Relaxed structures from a DFT study of a free-standing (100) film of 6 cation layers cut from β (C2/m) Ga2O3; indexed on a 12.2 × 3.0 × 5.8 Å cell, 2×1 cell, with 2 H2O taken up on each face per 35 Å² cell

They can include metastable forms, forms that only their symmetry keeps from distorting, and reference structures, such as a clean host or a free molecule. Many lattices were held, and may come from another functional. Learned potentials proposed many of the starting structures, and made any amorphous part.

A film (24 Ga, 8 H and 40 O atoms), relaxed in r2SCAN+rVV10:
72
Lattice="6.0842 0 0 0 5.8131 0 0 0 34.1" pbc="T T F"
H 2.212 2.281 6.981
H 5.243 3.485 6.982
O 5.885 2.765 7.079
O 2.844 3.01 7.08
H 5.303 1.997 7.24
H 2.253 3.769 7.245
O 1.537 1.6 9.082
O 4.578 1.57 9.066
O 1.536 4.186 9.084
O 4.579 4.156 9.102
Ga 0.036 2.894 9.28
Ga 3.078 2.859 9.28
Ga 1.53 5.801 10.014
Ga 4.572 5.779 10.015
O 0.009 5.804 11.064
O 3.051 5.804 11.064
O 0.019 2.857 11.198
O 3.06 2.856 11.199
Ga 1.539 2.886 12.233
Ga 4.582 2.886 12.232
Ga 0.013 5.703 13.002
Ga 3.055 5.703 13.002
O 1.535 4.493 13.114
O 4.577 4.494 13.112
O 1.534 1.278 13.175
O 4.576 1.278 13.175
O 0.012 0.113 15.009
O 3.054 0.113 15.008
O 0.011 2.716 15.082
O 3.053 2.716 15.082
Ga 1.531 1.5 15.178
Ga 4.573 1.501 15.178
Ga 0.011 4.325 15.969
Ga 3.053 4.325 15.969
O 1.532 4.363 17.007
O 4.574 4.363 17.007
O 1.532 1.379 17.108
O 4.574 1.379 17.108
Ga 0.011 1.419 18.146
Ga 3.053 1.419 18.146
Ga 1.533 4.243 18.938
Ga 4.575 4.243 18.938
O 0.012 3.027 19.034
O 3.054 3.027 19.034
O 0.013 5.63 19.108
O 3.055 5.63 19.108
O 1.535 4.465 20.941
O 4.577 4.465 20.941
O 1.535 1.249 21.004
O 4.577 1.249 21.003
Ga 0.012 0.041 21.116
Ga 3.054 0.041 21.116
Ga 1.541 2.857 21.883
Ga 4.583 2.857 21.882
O 0.02 2.882 22.917
O 3.062 2.881 22.917
O 0.009 5.747 23.054
O 3.052 5.747 23.054
Ga 4.572 5.749 24.103
Ga 1.53 5.77 24.103
Ga 3.079 2.848 24.836
Ga 0.037 2.872 24.836
O 1.539 1.578 25.017
O 4.578 1.552 25.031
O 4.581 4.138 25.036
O 1.536 4.164 25.049
H 5.296 1.975 26.884
H 2.258 3.719 26.896
O 5.887 2.737 27.035
O 2.845 2.953 27.037
H 2.209 2.225 27.114
H 5.255 3.467 27.119

A film (24 Ga, 8 H and 40 O atoms), relaxed in r2SCAN+rVV10:
72
Lattice="6.0842 0 0 0 5.8131 0 0 0 34.3" pbc="T T F"
H 2.19 2.307 6.998
H 5.226 3.491 7.011
O 5.868 2.771 7.11
O 2.825 3.031 7.113
H 5.286 2.004 7.273
H 2.236 3.789 7.294
O 1.52 1.606 9.113
O 4.561 1.575 9.096
O 1.519 4.192 9.115
O 4.562 4.161 9.133
Ga 0.018 2.901 9.31
Ga 3.06 2.863 9.31
Ga 1.516 5.807 10.044
Ga 4.558 5.784 10.044
O 3.037 5.81 11.093
O 6.079 5.809 11.093
O 0.003 2.862 11.228
O 3.045 2.861 11.228
Ga 1.524 2.889 12.261
Ga 4.566 2.889 12.261
Ga 3.041 5.705 13.031
Ga 6.084 5.704 13.031
O 1.521 4.496 13.141
O 4.563 4.497 13.14
O 1.521 1.281 13.203
O 4.563 1.281 13.204
O 0 0.114 15.036
O 3.042 0.114 15.037
O 3.042 2.72 15.112
O 6.083 2.72 15.112
Ga 1.521 1.504 15.203
Ga 4.563 1.504 15.203
Ga 0 4.328 16.002
Ga 3.041 4.327 16.003
O 1.52 4.365 17.042
O 4.563 4.365 17.043
O 1.52 1.375 17.131
O 4.563 1.375 17.132
Ga 0 1.414 18.167
Ga 3.042 1.409 18.168
Ga 1.522 4.226 18.977
Ga 4.56 4.222 18.975
O 0.001 3.02 19.056
O 3.039 3.017 19.053
O 0.002 5.631 19.14
O 3.039 5.627 19.139
O 4.554 1.272 21.036
O 1.527 4.456 20.977
O 4.556 4.455 20.971
Ga 3.047 0.045 21.132
Ga 6.073 0.054 21.118
O 1.524 1.257 21.084
Ga 1.539 2.873 21.974
Ga 4.56 2.863 21.964
O 0.005 2.897 22.991
O 3.052 2.883 23.032
O 6.047 5.732 23.033
O 3.051 5.725 23.073
Ga 1.492 0.095 24.003
Ga 4.565 5.659 24.136
Ga 6.044 2.822 24.935
O 1.521 1.65 24.952
Ga 3.158 2.684 25.009
O 4.558 4.065 25.047
O 4.622 1.439 25.089
O 1.31 4.383 25.091
H 1.744 4.358 25.973
O 2.696 3.095 26.836
O 0.14 2.746 27.033
H 5.932 1.849 27.236
H 1.137 2.772 27.18
H 3.437 3.492 27.302

A film (24 Ga, 8 H and 40 O atoms), relaxed in r2SCAN+rVV10:
72
Lattice="6.0842 0 0 0 5.8131 0 0 0 34.4" pbc="T T F"
H 0.291 3.415 7.003
H 3.108 3.691 7.008
H 4.353 2.746 7.293
O 3.325 2.825 7.371
O 5.931 2.694 7.457
H 1.421 1.314 8.279
O 1.569 1.429 9.232
O 1.536 4.108 9.287
O 4.537 1.652 9.424
Ga 3.102 2.951 9.439
Ga 5.988 2.983 9.357
O 4.535 4.286 9.381
Ga 4.557 0.057 10.302
Ga 1.528 5.642 10.301
O 0.022 0.02 11.31
O 3.019 0.021 11.328
O 0.018 2.875 11.339
O 3.007 2.87 11.379
Ga 1.502 2.882 12.432
Ga 4.565 2.889 12.37
Ga 3.039 5.698 13.25
Ga 6.081 5.705 13.244
O 1.513 4.489 13.333
O 4.564 4.486 13.299
O 1.513 1.292 13.41
O 4.565 1.3 13.378
O 3.047 0.124 15.23
O 6.075 0.126 15.233
O 3.04 2.734 15.315
O 6.083 2.736 15.316
Ga 1.518 1.526 15.399
Ga 4.563 1.531 15.388
Ga 3.042 4.341 16.203
Ga 6.082 4.343 16.202
O 1.52 4.382 17.237
O 4.562 4.381 17.239
O 1.521 1.391 17.329
O 4.562 1.394 17.326
Ga 3.043 1.433 18.367
Ga 6.082 1.433 18.366
Ga 1.521 4.257 19.167
Ga 4.563 4.257 19.168
O 0 3.04 19.258
O 3.041 3.04 19.258
O 0 5.646 19.334
O 3.042 5.646 19.334
O 1.52 1.264 21.232
O 4.563 1.265 21.231
O 1.521 4.479 21.167
O 4.563 4.48 21.167
Ga -0.001 0.056 21.341
Ga 3.041 0.056 21.341
Ga 1.524 2.872 22.111
Ga 4.566 2.872 22.111
O 0.003 2.901 23.145
O 3.045 2.899 23.145
O 3.037 5.764 23.278
O 6.079 5.764 23.279
Ga 1.515 5.793 24.328
Ga 4.557 5.766 24.327
Ga 0.017 2.901 25.064
Ga 3.059 2.86 25.063
O 1.519 1.603 25.237
O 4.559 1.567 25.258
O 1.517 4.189 25.279
O 4.561 4.153 25.258
H 5.285 1.948 27.061
H 2.246 3.782 27.076
O 5.866 2.708 27.261
O 2.824 3.016 27.264
H 2.178 2.304 27.388
H 5.225 3.422 27.397
